Relaxed structures from a DFT study of the aqueous cleavage of the Si-N bond of Si(NH2)3-NH2 (a cluster model of silicon nitride) by water (helped by NH3); 3 further explicit waters

They can include metastable forms and fragments. Learned potentials proposed many of the starting structures.

The reactants' complex (19 H, 5 N, 4 O and 1 Si atoms, singlet), relaxed in B3LYP-D4 in a continuum of water:
29
pbc="F F F"
N -0.922 -0.369 -1.261
Si -0.173 -1.4 -0.096
N 0.639 -0.306 0.982
N 0.704 -2.53 -1.041
N -1.256 -2.252 0.963
O -3.385 -0.424 1.391
N 3.375 1.187 -0.873
O -1.36 1.524 1.809
O -0.666 3.345 -0.222
O 0.864 1.763 -1.961
H -1.587 0.321 -0.911
H -1.31 -0.814 -2.092
H 1.315 0.323 0.548
H 1.068 -0.713 1.815
H 1.302 -2.207 -1.8
H 1.102 -3.357 -0.6
H -1.64 -3.133 0.62
H -0.948 -2.386 1.927
H -2.691 -1.126 1.254
H -3.842 -0.681 2.206
H 3.612 0.193 -0.927
H 3.501 1.463 0.103
H 4.09 1.685 -1.409
H -2.166 0.974 1.701
H -0.627 0.891 1.59
H -0.097 2.813 -0.825
H -0.96 2.71 0.469
H 0.305 0.962 -1.802
H 1.751 1.545 -1.558

The products' complex (19 H, 5 N, 4 O and 1 Si atoms, singlet), relaxed in B3LYP-D4 in a continuum of water:
29
pbc="F F F"
N 2.288 -0.799 1.197
Si 0.859 -0.113 0.489
N 0.258 0.427 2.323
N 1.484 -0.847 -1.304
N -1.347 -2.419 -1.828
O -0.504 -1.081 0.434
N -3.124 0.604 0.634
O 0.771 1.386 -0.084
O 2.529 2.29 -1.752
O -1.389 2.83 0.477
H 3.085 -1.085 0.635
H -0.556 2.309 0.266
H -0.642 0.91 2.264
H 0.907 1.084 2.765
H 0.814 -0.611 -2.04
H 1.617 -1.862 -1.335
H -1.515 -1.808 -2.631
H -0.719 -3.158 -2.152
H -0.754 -1.551 -0.412
H 0.134 -0.358 2.97
H -2.37 -0.09 0.576
H -3.76 0.431 -0.147
H -2.24 -2.871 -1.617
H 2.589 -0.555 2.137
H -3.649 0.412 1.49
H 1.847 1.937 -1.08
H 3.097 2.885 -1.243
H 2.372 -0.418 -1.581
H -2.082 2.124 0.55

An intermediate (19 H, 5 N, 4 O and 1 Si atoms, singlet), relaxed in B3LYP-D4 in a continuum of water:
29
pbc="F F F"
N 0.349 -0.346 -1.535
Si 1.044 -0.738 0.061
N 0.323 0.038 1.505
N 2.461 -1.76 0.194
N -0.157 -2.168 0.248
O -2.735 -1.636 -0.154
N -2.186 0.992 0.7
O 1.051 3.163 -0.291
O -1.079 2.031 -1.713
O 2.118 0.738 -0.184
H -0.193 -1.092 -1.969
H 1.035 -0.017 -2.213
H 0.887 0.76 1.951
H -0.005 -0.601 2.229
H 3.407 -1.395 0.251
H 2.403 -2.715 0.534
H 0.048 -2.913 -0.423
H -0.087 -2.617 1.165
H -1.731 -1.859 0.019
H -3.235 -2.262 0.388
H -2.642 0.093 0.436
H -2.019 1.551 -0.16
H -2.75 1.511 1.376
H 1.678 3.709 -0.786
H 1.471 2.248 -0.254
H -0.622 1.136 -1.676
H -0.407 2.612 -1.293
H 2.797 0.807 0.501
H -1.223 0.73 1.094

An intermediate (19 H, 5 N, 4 O and 1 Si atoms, singlet), relaxed in B3LYP-D4 in a continuum of water:
29
pbc="F F F"
N 1.474 1.531 0.683
Si -0.021 0.662 0.491
N -0.964 2.449 1.083
N -0.849 -0.064 1.835
N -0.91 0.863 -1.033
O 0.72 -0.848 0.031
N 2.365 -0.739 -2.192
O -3.159 -0.732 -0.875
O -1.169 -2.759 -0.547
O 2.133 -2.118 1.944
H 2.335 0.999 0.775
H 1.548 2.419 1.17
H -0.758 2.684 2.058
H -0.673 3.254 0.521
H -1.647 0.366 2.293
H -0.922 -1.077 1.868
H -2.38 -0.096 -0.942
H -1.17 1.806 -1.319
H -1.984 2.393 1.006
H 1.319 -0.801 -0.769
H 2.359 -1.603 -2.739
H 3.341 -0.558 -1.945
H 2.083 0.01 -2.827
H -0.468 0.409 -1.832
H -3.572 -0.714 -1.751
H -0.454 -2.108 -0.337
H -1.951 -2.185 -0.692
H 1.601 -1.637 1.253
H 1.771 -1.808 2.787

An intermediate (19 H, 5 N, 4 O and 1 Si atoms, singlet), relaxed in B3LYP-D4 in a continuum of water:
29
pbc="F F F"
N 0.048 -0.534 2.582
Si 0.268 -0.199 0.869
N -1.181 0.116 -0.093
N 1.733 -0.664 0.013
N -0.29 -2.269 0.593
O 1.702 -0.201 -2.783
N 1.04 2.794 -1.327
O 0.692 1.442 1.103
O -1.032 0.383 -2.849
O -2.686 -0.338 3.156
H 0.497 0.143 3.198
H 0.253 -1.47 2.928
H -1.584 1.032 0.102
H -1.937 -0.567 -0.058
H 2.535 -0.076 0.234
H 2.034 -1.636 0.024
H 0.377 -2.924 1.012
H -1.203 -2.486 1.002
H 0.756 -0.003 -2.958
H -3.093 0.034 2.36
H 1.694 3.58 -1.346
H 1.401 2.088 -1.974
H -0.349 -2.513 -0.4
H 0.815 1.956 0.26
H 0.162 3.134 -1.725
H -1.067 0.264 -1.851
H -1.586 -0.328 -3.204
H 1.712 -0.367 -1.802
H -1.711 -0.391 2.936
